Relaxed structures from a DFT study of an adlayer of CO on Al-terminated RuAl(100)

They can include metastable forms and reference structures, such as a clean host or a free molecule. Learned potentials proposed many of the starting structures, and made any amorphous part.

A slab (Al48C14O14Ru36), relaxed in rev-vdW-DF2 with the first 48 atoms held:
112
Lattice="10.7907 0 0 -4.1503 9.9606 0 0 0 25" pbc="T T F"
Al 0 0 6
Al 4.15 0.83 6
Al 8.3 1.66 6
Al 1.66 2.49 6
Al 5.81 3.32 6
Al -0.83 4.15 6
Al 3.32 4.98 6
Al 7.471 5.81 6
Al 0.83 6.64 6
Al 4.98 7.471 6
Al -1.66 8.3 6
Al 2.49 9.131 6
Ru 2.075 0.415 7.496
Ru 6.225 1.245 7.496
Ru -0.415 2.075 7.496
Ru 3.735 2.905 7.496
Ru 7.886 3.735 7.496
Ru 1.245 4.565 7.496
Ru 5.395 5.395 7.496
Ru -1.245 6.225 7.496
Ru 2.905 7.056 7.496
Ru 7.055 7.886 7.496
Ru 0.415 8.716 7.496
Ru 4.565 9.546 7.496
Al 0 0 8.993
Al 4.15 0.83 8.993
Al 8.3 1.66 8.993
Al 1.66 2.49 8.993
Al 5.81 3.32 8.993
Al -0.83 4.15 8.993
Al 3.32 4.98 8.993
Al 7.471 5.81 8.993
Al 0.83 6.64 8.993
Al 4.98 7.471 8.993
Al -1.66 8.3 8.993
Al 2.49 9.131 8.993
Ru 2.075 0.415 10.489
Ru 6.225 1.245 10.489
Ru -0.415 2.075 10.489
Ru 3.735 2.905 10.489
Ru 7.886 3.735 10.489
Ru 1.245 4.565 10.489
Ru 5.395 5.395 10.489
Ru -1.245 6.225 10.489
Ru 2.905 7.056 10.489
Ru 7.055 7.886 10.489
Ru 0.415 8.716 10.489
Ru 4.565 9.546 10.489
Al 4.182 0.835 11.976
Al 8.295 1.645 12.008
Al 1.677 2.496 11.954
Al 5.819 3.291 11.974
Al -0.835 4.143 11.958
Al 3.326 4.963 11.954
Al 7.465 5.827 11.954
Al 0.835 6.648 11.958
Al 4.972 7.5 11.974
Al -1.676 8.294 11.954
Al 2.495 9.145 12.008
Al 6.608 9.956 11.977
Ru 2.075 0.415 13.414
Ru 1.264 4.56 13.447
Ru 5.395 5.395 13.426
Ru -1.264 6.231 13.447
Ru -0.392 2.072 13.495
Ru 3.779 2.879 13.515
Ru 7.872 3.745 13.484
Ru 2.919 7.046 13.484
Ru 7.012 7.912 13.516
Ru 0.392 8.719 13.495
Ru 6.236 1.227 13.991
Ru 4.555 9.564 13.991
Al 1.684 2.519 14.82
Al -0.785 4.206 14.806
Al 3.301 4.968 14.823
Al 7.49 5.823 14.823
Al 0.786 6.585 14.806
Al -1.683 8.272 14.82
Al 0.23 0.063 14.906
Al 3.921 0.766 14.906
Al 5.774 3.537 14.9
Al 5.017 7.254 14.9
Al 8.488 1.965 14.983
Al 2.304 8.826 14.983
C 6.21 1.214 15.823
C 4.581 9.577 15.823
C 2.117 2.656 16.773
C -0.351 4.093 16.761
C 3.021 5.337 16.775
C 7.771 5.453 16.775
C 0.355 6.695 16.762
C -2.111 8.132 16.774
C 0.404 0.418 16.901
C 3.75 0.408 16.901
C 5.481 3.729 16.895
C 5.312 7.062 16.896
O 6.196 1.175 17.017
C 8.498 2.241 17.021
C 2.294 8.549 17.02
O 4.596 9.616 17.017
O 2.331 2.748 17.904
O -0.151 4.059 17.898
O 7.909 5.306 17.911
O 2.884 5.484 17.911
O 0.157 6.726 17.899
O -2.322 8.039 17.905
O 3.642 0.25 18.034
O 0.513 0.576 18.034
O 5.33 3.86 18.027
O 5.463 6.932 18.027
O 8.503 2.446 18.145
O 2.29 8.345 18.145

A slab (Al48C14O14Ru36), relaxed in rev-vdW-DF2 with the first 48 atoms held:
112
Lattice="10.7907 0 0 -4.1503 9.9606 0 0 0 25" pbc="T T F"
Al 0 0 6
Al 4.15 0.83 6
Al 8.3 1.66 6
Al 1.66 2.49 6
Al 5.81 3.32 6
Al -0.83 4.15 6
Al 3.32 4.98 6
Al 7.471 5.81 6
Al 0.83 6.64 6
Al 4.98 7.471 6
Al -1.66 8.3 6
Al 2.49 9.131 6
Ru 2.075 0.415 7.496
Ru 6.225 1.245 7.496
Ru -0.415 2.075 7.496
Ru 3.735 2.905 7.496
Ru 7.886 3.735 7.496
Ru 1.245 4.565 7.496
Ru 5.395 5.395 7.496
Ru -1.245 6.225 7.496
Ru 2.905 7.056 7.496
Ru 7.055 7.886 7.496
Ru 0.415 8.716 7.496
Ru 4.565 9.546 7.496
Al 0 0 8.993
Al 4.15 0.83 8.993
Al 8.3 1.66 8.993
Al 1.66 2.49 8.993
Al 5.81 3.32 8.993
Al -0.83 4.15 8.993
Al 3.32 4.98 8.993
Al 7.471 5.81 8.993
Al 0.83 6.64 8.993
Al 4.98 7.471 8.993
Al -1.66 8.3 8.993
Al 2.49 9.131 8.993
Ru 2.075 0.415 10.489
Ru 6.225 1.245 10.489
Ru -0.415 2.075 10.489
Ru 3.735 2.905 10.489
Ru 7.886 3.735 10.489
Ru 1.245 4.565 10.489
Ru 5.395 5.395 10.489
Ru -1.245 6.225 10.489
Ru 2.905 7.056 10.489
Ru 7.055 7.886 10.489
Ru 0.415 8.716 10.489
Ru 4.565 9.546 10.489
Al 4.182 0.846 11.902
Al 8.343 1.614 11.944
Al 1.62 2.528 11.947
Al 5.783 3.307 11.901
Al 7.465 5.824 11.928
Al -1.65 8.287 11.938
Al -0.806 4.167 11.976
Al 3.274 5.003 11.961
Al 0.827 6.63 11.99
Al 4.997 7.49 11.995
Al 2.527 9.109 11.972
Al 6.616 9.955 11.972
Ru 2.118 0.448 13.35
Ru 6.266 1.246 13.445
Ru 3.702 2.919 13.437
Ru 7.859 3.68 13.358
Ru 5.346 5.359 13.427
Ru 0.437 8.759 13.43
Ru -0.414 2.074 13.558
Ru -1.326 6.276 13.575
Ru 7.159 7.862 13.581
Ru 1.213 4.622 13.947
Ru 4.607 9.495 13.959
Ru 2.893 7.062 14.065
Al 4.169 0.937 14.771
Al 5.793 3.222 14.791
Al 7.279 5.413 14.805
Al 0.272 0.039 14.879
Al 8.242 1.809 14.874
Al 1.726 2.337 14.855
Al -1.063 4.114 14.859
Al 5.257 7.228 14.94
Al 3.555 4.764 14.966
Al 0.521 6.915 14.972
Al -1.469 8.748 15.002
Al 2.255 9.355 14.959
C -2.459 7.092 15.177
C 1.164 4.736 15.792
C 4.739 9.435 15.807
C 2.872 7.067 15.918
O 7.85 6.377 16.24
C 6.172 3.467 16.75
C -2.948 9.267 16.681
C 3.834 0.922 16.755
C 1.262 2.165 16.814
C -0.242 7.525 16.812
C 8.422 1.897 16.87
C 3.645 4.347 16.948
C -1.435 4.488 16.88
O 1.083 4.915 16.968
C 5.634 6.832 16.975
O 4.878 9.292 16.983
C 2.148 9.673 16.965
O 2.864 7.068 17.105
O -2.975 9.055 17.826
O 3.71 0.947 17.905
O 0.978 2.095 17.926
O 6.33 3.62 17.888
O -0.425 7.628 17.95
O 8.551 1.892 18.013
O -1.589 4.589 18.007
O 3.646 4.093 18.067
O 5.708 6.57 18.081
O 2.105 9.869 18.093

A slab (Al48C14O14Ru36), relaxed in rev-vdW-DF2 with the first 48 atoms held:
112
Lattice="10.7907 0 0 -4.1503 9.9606 0 0 0 25" pbc="T T F"
Al 0 0 6
Al 4.15 0.83 6
Al 8.3 1.66 6
Al 1.66 2.49 6
Al 5.81 3.32 6
Al -0.83 4.15 6
Al 3.32 4.98 6
Al 7.471 5.81 6
Al 0.83 6.64 6
Al 4.98 7.471 6
Al -1.66 8.3 6
Al 2.49 9.131 6
Ru 2.075 0.415 7.496
Ru 6.225 1.245 7.496
Ru -0.415 2.075 7.496
Ru 3.735 2.905 7.496
Ru 7.886 3.735 7.496
Ru 1.245 4.565 7.496
Ru 5.395 5.395 7.496
Ru -1.245 6.225 7.496
Ru 2.905 7.056 7.496
Ru 7.055 7.886 7.496
Ru 0.415 8.716 7.496
Ru 4.565 9.546 7.496
Al 0 0 8.993
Al 4.15 0.83 8.993
Al 8.3 1.66 8.993
Al 1.66 2.49 8.993
Al 5.81 3.32 8.993
Al -0.83 4.15 8.993
Al 3.32 4.98 8.993
Al 7.471 5.81 8.993
Al 0.83 6.64 8.993
Al 4.98 7.471 8.993
Al -1.66 8.3 8.993
Al 2.49 9.131 8.993
Ru 2.075 0.415 10.489
Ru 6.225 1.245 10.489
Ru -0.415 2.075 10.489
Ru 3.735 2.905 10.489
Ru 7.886 3.735 10.489
Ru 1.245 4.565 10.489
Ru 5.395 5.395 10.489
Ru -1.245 6.225 10.489
Ru 2.905 7.056 10.489
Ru 7.055 7.886 10.489
Ru 0.415 8.716 10.489
Ru 4.565 9.546 10.489
Al 4.182 0.846 11.902
Al 8.343 1.614 11.944
Al 1.62 2.528 11.947
Al 5.784 3.307 11.901
Al 7.465 5.824 11.928
Al -1.65 8.287 11.938
Al -0.806 4.167 11.976
Al 3.274 5.003 11.961
Al 0.827 6.629 11.99
Al 4.997 7.49 11.995
Al 2.528 9.108 11.972
Al 6.616 9.955 11.972
Ru 2.118 0.448 13.35
Ru 6.267 1.246 13.443
Ru 3.702 2.919 13.437
Ru 7.859 3.68 13.359
Ru 5.347 5.358 13.428
Ru 0.438 8.759 13.429
Ru -0.414 2.074 13.558
Ru -1.327 6.276 13.576
Ru 7.158 7.862 13.581
Ru 1.214 4.623 13.946
Ru 4.607 9.494 13.959
Ru 2.894 7.062 14.064
Al 4.169 0.936 14.771
Al 5.793 3.22 14.79
Al 7.279 5.411 14.807
Al 0.272 0.039 14.878
Al 8.244 1.808 14.874
Al 1.727 2.338 14.854
Al -1.062 4.115 14.859
Al 5.257 7.226 14.94
Al 3.555 4.764 14.966
Al 0.52 6.915 14.973
Al -1.467 8.747 15.003
Al 2.255 9.356 14.959
C -2.462 7.093 15.176
C 1.164 4.739 15.792
C 4.738 9.431 15.807
C 2.871 7.069 15.917
O 7.847 6.379 16.24
C -2.959 9.273 16.682
C 3.833 0.916 16.755
C 1.273 2.172 16.816
C 6.165 3.428 16.755
C -0.249 7.537 16.808
C 8.448 1.895 16.868
C 3.648 4.354 16.948
C -1.437 4.492 16.88
O 1.081 4.92 16.967
C 5.633 6.824 16.975
O 4.876 9.284 16.982
C 2.153 9.683 16.963
O 2.862 7.072 17.105
O -2.981 9.06 17.826
O 3.709 0.936 17.905
O 0.996 2.104 17.929
O 6.317 3.556 17.898
O -0.424 7.639 17.947
O 8.59 1.889 18.009
O -1.594 4.596 18.006
O 3.648 4.107 18.069
O 5.706 6.557 18.08
O 2.115 9.886 18.09

A slab (Al48C14O14Ru36), relaxed in rev-vdW-DF2 with the first 48 atoms held:
112
Lattice="10.7907 0 0 -4.1503 9.9606 0 0 0 25" pbc="T T F"
Al 0 0 6
Al 4.15 0.83 6
Al 8.3 1.66 6
Al 1.66 2.49 6
Al 5.81 3.32 6
Al -0.83 4.15 6
Al 3.32 4.98 6
Al 7.471 5.81 6
Al 0.83 6.64 6
Al 4.98 7.471 6
Al -1.66 8.3 6
Al 2.49 9.131 6
Ru 2.075 0.415 7.496
Ru 6.225 1.245 7.496
Ru -0.415 2.075 7.496
Ru 3.735 2.905 7.496
Ru 7.886 3.735 7.496
Ru 1.245 4.565 7.496
Ru 5.395 5.395 7.496
Ru -1.245 6.225 7.496
Ru 2.905 7.056 7.496
Ru 7.055 7.886 7.496
Ru 0.415 8.716 7.496
Ru 4.565 9.546 7.496
Al 0 0 8.993
Al 4.15 0.83 8.993
Al 8.3 1.66 8.993
Al 1.66 2.49 8.993
Al 5.81 3.32 8.993
Al -0.83 4.15 8.993
Al 3.32 4.98 8.993
Al 7.471 5.81 8.993
Al 0.83 6.64 8.993
Al 4.98 7.471 8.993
Al -1.66 8.3 8.993
Al 2.49 9.131 8.993
Ru 2.075 0.415 10.489
Ru 6.225 1.245 10.489
Ru -0.415 2.075 10.489
Ru 3.735 2.905 10.489
Ru 7.886 3.735 10.489
Ru 1.245 4.565 10.489
Ru 5.395 5.395 10.489
Ru -1.245 6.225 10.489
Ru 2.905 7.056 10.489
Ru 7.055 7.886 10.489
Ru 0.415 8.716 10.489
Ru 4.565 9.546 10.489
Al 4.159 0.844 11.911
Al 8.342 1.624 11.949
Al 5.805 3.313 11.889
Al 3.271 5.005 11.949
Al 7.468 5.807 11.906
Al -1.655 8.308 11.924
Al 1.626 2.519 11.962
Al -0.813 4.168 11.978
Al 0.824 6.623 11.976
Al 4.99 7.493 11.978
Al 2.53 9.11 11.962
Al 6.626 9.948 11.976
Ru 2.091 0.451 13.383
Ru 6.249 1.254 13.396
Ru 3.734 2.931 13.396
Ru 7.881 3.682 13.396
Ru 5.347 5.371 13.396
Ru 0.441 8.744 13.382
Ru -1.33 6.281 13.523
Ru 7.139 7.829 13.523
Ru -0.39 2.059 14.018
Ru 1.216 4.578 13.966
Ru 2.881 7.073 14.018
Ru 4.588 9.524 13.966
Al 5.764 3.252 14.775
Al 7.262 5.498 14.775
Al 4.224 0.941 14.882
Al 8.04 1.81 14.938
Al -1.125 4.294 14.905
Al 3.558 4.798 14.938
Al 0.53 6.862 14.911
Al 5.226 7.254 14.905
Al -1.38 8.72 14.94
Al -3.83 9.769 14.911
Al 2.002 2.306 14.966
Al 2.188 9.376 14.966
C -2.427 7.151 15.231
C 1.171 4.559 15.822
C 4.589 9.475 15.822
C -0.279 2.009 15.876
C 2.791 7.157 15.876
O 7.85 6.38 16.255
C 5.345 0.092 16.671
C 3.006 1.652 16.672
C 6.055 3.688 16.722
C -0.142 7.27 16.817
C -3.195 9.306 16.816
C -1.543 4.512 16.944
C 5.589 6.952 16.944
C 7.837 1.822 16.95
O 1.05 4.572 17.003
C 3.648 4.617 16.95
O 4.648 9.368 17.003
O -0.19 1.971 17.058
O 2.722 7.226 17.058
O 5.274 0.131 17.844
O 3.072 1.603 17.844
O 6.242 3.968 17.832
O -0.42 7.391 17.925
O -2.976 9.097 17.925
O 7.746 1.772 18.09
O -1.74 4.514 18.067
O 3.637 4.516 18.09
O 5.667 6.772 18.067

A slab (Al48C16O16Ru36), relaxed in rev-vdW-DF2 with the first 48 atoms held:
116
Lattice="10.7907 0 0 -4.1503 9.9606 0 0 0 25" pbc="T T F"
Al 0 0 6
Al 4.15 0.83 6
Al 8.3 1.66 6
Al 1.66 2.49 6
Al 5.81 3.32 6
Al -0.83 4.15 6
Al 3.32 4.98 6
Al 7.471 5.81 6
Al 0.83 6.64 6
Al 4.98 7.471 6
Al -1.66 8.3 6
Al 2.49 9.131 6
Ru 2.075 0.415 7.496
Ru 6.225 1.245 7.496
Ru -0.415 2.075 7.496
Ru 3.735 2.905 7.496
Ru 7.886 3.735 7.496
Ru 1.245 4.565 7.496
Ru 5.395 5.395 7.496
Ru -1.245 6.225 7.496
Ru 2.905 7.056 7.496
Ru 7.055 7.886 7.496
Ru 0.415 8.716 7.496
Ru 4.565 9.546 7.496
Al 0 0 8.993
Al 4.15 0.83 8.993
Al 8.3 1.66 8.993
Al 1.66 2.49 8.993
Al 5.81 3.32 8.993
Al -0.83 4.15 8.993
Al 3.32 4.98 8.993
Al 7.471 5.81 8.993
Al 0.83 6.64 8.993
Al 4.98 7.471 8.993
Al -1.66 8.3 8.993
Al 2.49 9.131 8.993
Ru 2.075 0.415 10.489
Ru 6.225 1.245 10.489
Ru -0.415 2.075 10.489
Ru 3.735 2.905 10.489
Ru 7.886 3.735 10.489
Ru 1.245 4.565 10.489
Ru 5.395 5.395 10.489
Ru -1.245 6.225 10.489
Ru 2.905 7.056 10.489
Ru 7.055 7.886 10.489
Ru 0.415 8.716 10.489
Ru 4.565 9.546 10.489
Al 4.155 0.837 11.898
Al 8.343 1.631 11.937
Al 5.806 3.313 11.885
Al 3.277 5.009 11.937
Al 7.471 5.811 11.902
Al -1.653 8.31 11.928
Al 1.631 2.498 11.957
Al -0.814 4.169 11.965
Al 0.816 6.64 11.976
Al 4.991 7.493 11.965
Al 2.509 9.107 11.957
Al -4.145 9.948 11.976
Ru 2.123 0.429 13.442
Ru 6.245 1.249 13.398
Ru 3.731 2.925 13.398
Ru 7.878 3.692 13.385
Ru 5.358 5.371 13.385
Ru 0.409 8.765 13.443
Ru -1.326 6.284 13.508
Ru 7.141 7.833 13.508
Ru 1.223 4.569 13.926
Ru 4.577 9.527 13.926
Ru -0.417 2.062 13.954
Ru 2.894 7.048 13.954
Al 4.269 1.009 14.821
Al 5.796 3.299 14.771
Al 7.282 5.527 14.793
Al 8.02 1.81 14.921
Al 1.931 2.303 14.931
Al -1.12 4.311 14.881
Al 3.566 4.779 14.921
Al 0.534 6.848 14.902
Al 5.24 7.264 14.88
Al 2.213 9.309 14.932
Al -3.845 9.767 14.902
C -2.39 7.208 15.203
Al -1.318 8.815 15.185
C -0.457 2.025 15.804
C 1.176 4.529 15.776
C 2.875 6.997 15.804
C 4.558 9.467 15.776
O 7.892 6.444 16.242
C 6.241 3.967 16.61
C 4.651 1.583 16.729
C 7.696 1.818 16.925
C 2.055 2.03 16.942
C -1.531 4.517 16.916
C 3.697 4.483 16.925
C 0.135 6.958 16.901
C 5.588 6.965 16.915
C 1.911 9.318 16.942
C -3.591 9.442 16.9
O -0.545 2.002 16.992
O 1.077 4.49 16.961
O 2.887 6.908 16.991
O 4.559 9.362 16.961
C -0.961 9.351 17.088
O 6.411 4.223 17.733
O 4.793 1.795 17.866
O -1.712 4.528 18.04
O 5.667 6.803 18.039
O -0.027 6.868 18.033
O -3.612 9.259 18.033
O 7.551 1.814 18.06
O 2.066 1.99 18.089
O 3.749 4.348 18.06
O 1.869 9.313 18.089
O -0.92 9.414 18.244

A slab (Al48C16O16Ru36), relaxed in rev-vdW-DF2 with the first 48 atoms held:
116
Lattice="10.7907 0 0 -4.1503 9.9606 0 0 0 25" pbc="T T F"
Al 0 0 6
Al 4.15 0.83 6
Al 8.3 1.66 6
Al 1.66 2.49 6
Al 5.81 3.32 6
Al -0.83 4.15 6
Al 3.32 4.98 6
Al 7.471 5.81 6
Al 0.83 6.64 6
Al 4.98 7.471 6
Al -1.66 8.3 6
Al 2.49 9.131 6
Ru 2.075 0.415 7.496
Ru 6.225 1.245 7.496
Ru -0.415 2.075 7.496
Ru 3.735 2.905 7.496
Ru 7.886 3.735 7.496
Ru 1.245 4.565 7.496
Ru 5.395 5.395 7.496
Ru -1.245 6.225 7.496
Ru 2.905 7.056 7.496
Ru 7.055 7.886 7.496
Ru 0.415 8.716 7.496
Ru 4.565 9.546 7.496
Al 0 0 8.993
Al 4.15 0.83 8.993
Al 8.3 1.66 8.993
Al 1.66 2.49 8.993
Al 5.81 3.32 8.993
Al -0.83 4.15 8.993
Al 3.32 4.98 8.993
Al 7.471 5.81 8.993
Al 0.83 6.64 8.993
Al 4.98 7.471 8.993
Al -1.66 8.3 8.993
Al 2.49 9.131 8.993
Ru 2.075 0.415 10.489
Ru 6.225 1.245 10.489
Ru -0.415 2.075 10.489
Ru 3.735 2.905 10.489
Ru 7.886 3.735 10.489
Ru 1.245 4.565 10.489
Ru 5.395 5.395 10.489
Ru -1.245 6.225 10.489
Ru 2.905 7.056 10.489
Ru 7.055 7.886 10.489
Ru 0.415 8.716 10.489
Ru 4.565 9.546 10.489
Al 0.002 0.002 11.904
Al 1.662 2.492 11.904
Al 3.322 4.983 11.904
Al 4.982 7.473 11.904
Al 4.166 0.819 11.96
Al 8.284 1.671 11.96
Al 5.826 3.309 11.96
Al -0.846 4.161 11.96
Al 7.486 5.799 11.96
Al 0.814 6.651 11.96
Al -1.644 8.289 11.96
Al 2.474 9.141 11.96
Ru 2.061 0.428 13.425
Ru -0.397 2.067 13.425
Ru 3.721 2.919 13.425
Ru 1.263 4.557 13.425
Ru 5.381 5.409 13.425
Ru 2.923 7.048 13.425
Ru 7.041 7.899 13.425
Ru 4.583 9.538 13.426
Ru 6.239 1.266 13.927
Ru 7.9 3.756 13.927
Ru -1.231 6.246 13.927
Ru 0.429 8.736 13.927
Al 1.648 2.472 14.809
Al 3.308 4.963 14.809
Al 4.968 7.453 14.809
Al 6.629 9.943 14.809
Al 3.89 1.04 14.916
Al 8.595 1.501 14.916
Al 5.55 3.53 14.917
Al -0.536 3.991 14.917
Al 7.21 6.021 14.916
Al 1.124 6.481 14.917
Al -1.921 8.511 14.916
Al 2.784 8.971 14.916
C 6.296 1.35 15.77
C 7.956 3.84 15.77
C -1.175 6.33 15.77
C 0.485 8.821 15.77
C 1.241 1.862 16.682
C 2.901 4.353 16.682
C 4.561 6.843 16.682
C 6.222 9.333 16.682
C 3.811 1.374 16.925
C 8.933 1.557 16.925
C 5.47 3.864 16.925
C -0.198 4.046 16.926
C 7.131 6.355 16.925
C 1.462 6.536 16.925
C -2 8.844 16.925
C 3.122 9.026 16.925
O 6.374 1.468 16.955
O 8.034 3.958 16.954
O -1.097 6.448 16.954
O 0.563 8.938 16.954
O 1.094 1.642 17.813
O 2.755 4.132 17.813
O 4.415 6.622 17.813
O 6.075 9.112 17.812
O 3.76 1.549 18.055
O 9.113 1.577 18.056
O 5.42 4.039 18.055
O -0.017 4.066 18.056
O 7.081 6.529 18.056
O 1.643 6.556 18.056
O -2.051 9.019 18.055
O 3.303 9.046 18.055

A slab (Al48C16O16Ru36), relaxed in rev-vdW-DF2 with the first 48 atoms held:
116
Lattice="10.7907 0 0 -4.1503 9.9606 0 0 0 25" pbc="T T F"
Al 0 0 6
Al 4.15 0.83 6
Al 8.3 1.66 6
Al 1.66 2.49 6
Al 5.81 3.32 6
Al -0.83 4.15 6
Al 3.32 4.98 6
Al 7.471 5.81 6
Al 0.83 6.64 6
Al 4.98 7.471 6
Al -1.66 8.3 6
Al 2.49 9.131 6
Ru 2.075 0.415 7.496
Ru 6.225 1.245 7.496
Ru -0.415 2.075 7.496
Ru 3.735 2.905 7.496
Ru 7.886 3.735 7.496
Ru 1.245 4.565 7.496
Ru 5.395 5.395 7.496
Ru -1.245 6.225 7.496
Ru 2.905 7.056 7.496
Ru 7.055 7.886 7.496
Ru 0.415 8.716 7.496
Ru 4.565 9.546 7.496
Al 0 0 8.993
Al 4.15 0.83 8.993
Al 8.3 1.66 8.993
Al 1.66 2.49 8.993
Al 5.81 3.32 8.993
Al -0.83 4.15 8.993
Al 3.32 4.98 8.993
Al 7.471 5.81 8.993
Al 0.83 6.64 8.993
Al 4.98 7.471 8.993
Al -1.66 8.3 8.993
Al 2.49 9.131 8.993
Ru 2.075 0.415 10.489
Ru 6.225 1.245 10.489
Ru -0.415 2.075 10.489
Ru 3.735 2.905 10.489
Ru 7.886 3.735 10.489
Ru 1.245 4.565 10.489
Ru 5.395 5.395 10.489
Ru -1.245 6.225 10.489
Ru 2.905 7.056 10.489
Ru 7.055 7.886 10.489
Ru 0.415 8.716 10.489
Ru 4.565 9.546 10.489
Al 10.764 0.011 11.941
Al 4.153 0.849 11.925
Al 5.794 3.31 11.925
Al -0.792 4.138 11.939
Al 7.47 5.815 11.897
Al 0.855 6.61 11.938
Al 4.959 7.491 11.941
Al -1.665 8.299 11.897
Al 8.287 1.637 11.96
Al 1.672 2.503 11.968
Al 3.313 4.964 11.968
Al 2.506 9.151 11.96
Ru 2.07 0.404 13.396
Ru 7.91 3.764 13.357
Ru 5.404 5.404 13.396
Ru -1.251 6.229 13.389
Ru 7.076 7.871 13.389
Ru 0.398 8.681 13.357
Ru 6.179 1.276 13.459
Ru 3.837 2.836 13.847
Ru -0.44 2.073 13.922
Ru 2.897 7.079 13.922
Ru 4.549 9.556 13.907
Ru 1.299 4.529 13.961
Al 3.985 0.435 14.914
Al 8.003 1.862 14.891
Al 6.11 3.624 14.914
Al -1.102 4.354 14.891
Al 7.536 5.892 14.927
Al 0.537 6.812 14.891
Al 5.283 7.31 14.889
Al -1.71 8.208 14.927
Al 2.189 9.328 14.891
Al -3.886 9.742 14.889
Al 1.799 2.195 14.987
Al 3.645 4.965 14.986
C 4.33 2.505 15.64
C -0.511 2.06 15.768
C 1.274 4.544 15.801
C 2.881 7.15 15.768
C 4.514 9.579 15.759
C 6.666 4.623 16.635
C -0.875 9.495 16.634
C -2.493 7.053 16.651
O 4.55 2.364 16.819
C 7.625 2.075 16.867
C -1.351 4.498 16.893
C 0.308 6.984 16.893
C 5.513 7.179 16.893
C -3.679 9.578 16.893
C 1.845 9.596 16.866
O 4.499 9.588 16.947
O -0.528 2.039 16.961
O 1.292 4.53 16.992
O 2.892 7.172 16.961
C 1.987 2.096 17.082
C 3.807 4.828 17.081
O 6.65 4.661 17.814
O -2.485 7.049 17.821
O -0.917 9.496 17.813
O 7.364 2.13 17.981
O -1.466 4.577 18.028
O 0.189 7.059 18.029
O 5.632 7.114 18.029
O -3.572 9.492 18.029
O 1.693 9.817 17.981
O 2.099 1.984 18.207
O 3.951 4.769 18.206

A slab (Al48C16O16Ru36), relaxed in rev-vdW-DF2 with the first 48 atoms held:
116
Lattice="10.7907 0 0 -4.1503 9.9606 0 0 0 25" pbc="T T F"
Al 0 0 6
Al 4.15 0.83 6
Al 8.3 1.66 6
Al 1.66 2.49 6
Al 5.81 3.32 6
Al -0.83 4.15 6
Al 3.32 4.98 6
Al 7.471 5.81 6
Al 0.83 6.64 6
Al 4.98 7.471 6
Al -1.66 8.3 6
Al 2.49 9.131 6
Ru 2.075 0.415 7.496
Ru 6.225 1.245 7.496
Ru -0.415 2.075 7.496
Ru 3.735 2.905 7.496
Ru 7.886 3.735 7.496
Ru 1.245 4.565 7.496
Ru 5.395 5.395 7.496
Ru -1.245 6.225 7.496
Ru 2.905 7.056 7.496
Ru 7.055 7.886 7.496
Ru 0.415 8.716 7.496
Ru 4.565 9.546 7.496
Al 0 0 8.993
Al 4.15 0.83 8.993
Al 8.3 1.66 8.993
Al 1.66 2.49 8.993
Al 5.81 3.32 8.993
Al -0.83 4.15 8.993
Al 3.32 4.98 8.993
Al 7.471 5.81 8.993
Al 0.83 6.64 8.993
Al 4.98 7.471 8.993
Al -1.66 8.3 8.993
Al 2.49 9.131 8.993
Ru 2.075 0.415 10.489
Ru 6.225 1.245 10.489
Ru -0.415 2.075 10.489
Ru 3.735 2.905 10.489
Ru 7.886 3.735 10.489
Ru 1.245 4.565 10.489
Ru 5.395 5.395 10.489
Ru -1.245 6.225 10.489
Ru 2.905 7.056 10.489
Ru 7.055 7.886 10.489
Ru 0.415 8.716 10.489
Ru 4.565 9.546 10.489
Al 4.125 0.861 11.938
Al 8.301 1.656 11.897
Al 5.772 3.332 11.938
Al -0.814 4.16 11.925
Al 0.827 6.622 11.925
Al 5.007 7.459 11.941
Al 2.494 9.132 11.897
Al -4.13 9.94 11.941
Al 1.667 2.506 11.968
Al 3.308 4.968 11.968
Al 7.483 5.833 11.96
Al -1.677 8.28 11.96
Ru 6.23 1.241 13.389
Ru -0.424 2.067 13.397
Ru 7.86 3.707 13.357
Ru 2.908 7.066 13.397
Ru 0.431 8.749 13.358
Ru 4.543 9.559 13.388
Ru -1.2 6.195 13.457
Ru 2.082 0.392 13.922
Ru 1.14 4.635 13.852
Ru 5.419 5.397 13.922
Ru 7.07 7.875 13.908
Ru 3.68 2.941 13.959
Al 10.486 0.161 14.889
Al 4.442 0.657 14.89
Al 8.233 1.578 14.927
Al 6.081 3.116 14.89
Al -1.131 3.847 14.915
Al 7.768 5.61 14.892
Al 0.993 7.034 14.915
Al 4.714 7.689 14.889
Al -1.361 8.102 14.892
Al 2.539 9.224 14.927
Al 1.335 2.505 14.987
Al 3.181 5.274 14.987
C 0.647 4.963 15.646
C 2.096 0.32 15.769
C 3.705 2.924 15.799
C 5.49 5.41 15.769
C 7.102 7.853 15.76
C 9.103 2.849 16.636
C 1.698 7.927 16.637
C 7.468 0.412 16.651
O 0.421 5.112 16.822
C 10.253 0.292 16.893
C 4.67 0.483 16.892
C 6.328 2.97 16.892
C 8.142 5.397 16.869
C -1.024 7.838 16.87
O 7.114 7.844 16.948
C 4.501 7.85 16.893
O 2.083 0.297 16.962
O 3.686 2.935 16.991
O 5.506 5.43 16.962
C 1.172 2.64 17.08
C 2.993 5.37 17.08
O 7.461 0.418 17.821
O 9.118 2.811 17.815
O 1.739 7.928 17.816
O 4.788 0.408 18.028
O 10.134 0.358 18.03
O 6.442 2.888 18.028
O 8.401 5.341 17.984
O -0.873 7.619 17.985
O 4.395 7.933 18.03
O 1.026 2.706 18.205
O 2.876 5.478 18.205
